Relaxed structures from a DFT study of a free-standing (111) film of 2 cation layers cut from monoclinic (P21/c) HfO2; with 4 × (O replaced by 2 F) on each face per 49 Å² cell

They can include metastable forms, forms that only their symmetry keeps from distorting, and reference structures, such as a clean host or a free molecule. Many lattices were held, and may come from another functional. Learned potentials proposed many of the starting structures, and made any amorphous part.

A film (16 F, 8 Hf and 8 O atoms), relaxed in r2SCAN+rVV10:
32
Lattice="7.2621 0 0 -3.1046 6.6914 0 0 0 20.7" pbc="T T F"
F 4.917 0.733 6.995
F 1.6 1.939 7.139
F 3.877 4.388 7.3
F -0.988 5.929 7.756
F -0.884 2.826 8.076
F 1.538 5.191 8.118
F 7.119 0.288 8.416
F 3.612 2.1 8.624
Hf 1.681 1.04 8.805
Hf 5.101 0.608 8.875
Hf -0.274 4.431 9.009
Hf 3.241 4.164 9.071
O 1.347 3.094 9.544
O 5.125 4.441 9.736
O 0.146 6.646 9.797
O 2.725 5.789 10.219
O 5.772 1.713 10.481
O 1.088 0.856 10.903
O 3.371 3.061 10.964
O -0.113 4.408 11.156
Hf 5.255 3.338 11.629
Hf 1.508 3.071 11.691
Hf 6.5 0.203 11.825
Hf -0.447 6.463 11.895
F -2.378 5.402 12.076
F 4.481 0.523 12.284
F -0.304 2.311 12.582
F 2.118 4.676 12.624
F 2.222 1.574 12.944
F 4.619 3.114 13.4
F -0.365 5.564 13.561
F 6.683 0.078 13.705

A film (16 F, 8 Hf and 8 O atoms), relaxed in r2SCAN+rVV10:
32
Lattice="7.2621 0 0 -3.1046 6.6914 0 0 0 20.7" pbc="T T F"
F 4.894 0.87 7.001
F 1.604 2.032 7.187
F 4.008 4.379 7.367
F -1.057 5.988 7.776
F -0.912 2.978 8.106
O 1.552 5.241 8.2
F 7.067 0.372 8.429
F 3.575 2.101 8.702
Hf 1.64 1.061 8.822
Hf 5.03 0.541 8.857
Hf 3.093 4.181 9.01
Hf -0.137 4.525 8.968
O 1.32 3.069 9.576
F 5.087 4.551 9.706
O 0.073 6.652 9.855
O 2.787 5.786 10.281
O 5.678 1.718 10.525
O 1.057 0.877 10.936
O 3.361 3.186 10.982
O -0.182 4.392 11.128
Hf 1.482 3.068 11.705
Hf 5.225 3.323 11.696
Hf 6.475 0.238 11.826
Hf -0.496 6.451 11.93
F -2.42 5.375 12.02
F 4.451 0.432 12.342
F -0.31 2.327 12.626
F 1.995 4.601 12.757
F 2.241 1.58 12.948
F 4.624 2.991 13.446
F -0.487 5.49 13.568
F 6.733 0.041 13.699

A film (16 F, 8 Hf and 8 O atoms), relaxed in r2SCAN+rVV10:
32
Lattice="7.2621 0 0 -3.1046 6.6914 0 0 0 22.1" pbc="T T F"
F 0.629 1.76 7.005
F 2.364 3.522 8.467
F -0.294 3.835 8.742
Hf 0.919 2.14 8.819
F 4.107 5.418 9.06
F 1.859 0.529 9.373
F 1.187 5.937 9.378
F 6.491 1.344 9.644
F 3.932 2.136 9.569
Hf 3.405 4.109 10.282
Hf -0.197 4.854 10.588
Hf 4.789 0.743 10.75
O 1.282 3.34 10.725
O 5.369 3.918 10.852
O 2.712 5.714 11.446
O 0.058 6.674 11.615
O 3.444 3.014 12.141
F 0.973 1.091 12.362
O 5.672 1.411 12.386
O -0.019 4.42 12.597
Hf 1.53 3.034 12.869
O -2.378 5.331 12.996
Hf 5.367 3.352 13.103
Hf 3.194 6.39 13.365
Hf -0.764 6.431 13.616
F 2.389 4.557 13.983
F 4.389 0.015 14.113
F -0.129 2.615 14.114
F 2.398 1.7 14.234
F 0.353 0.223 14.769
F 4.572 3.079 14.796
F -0.639 5.238 15.095
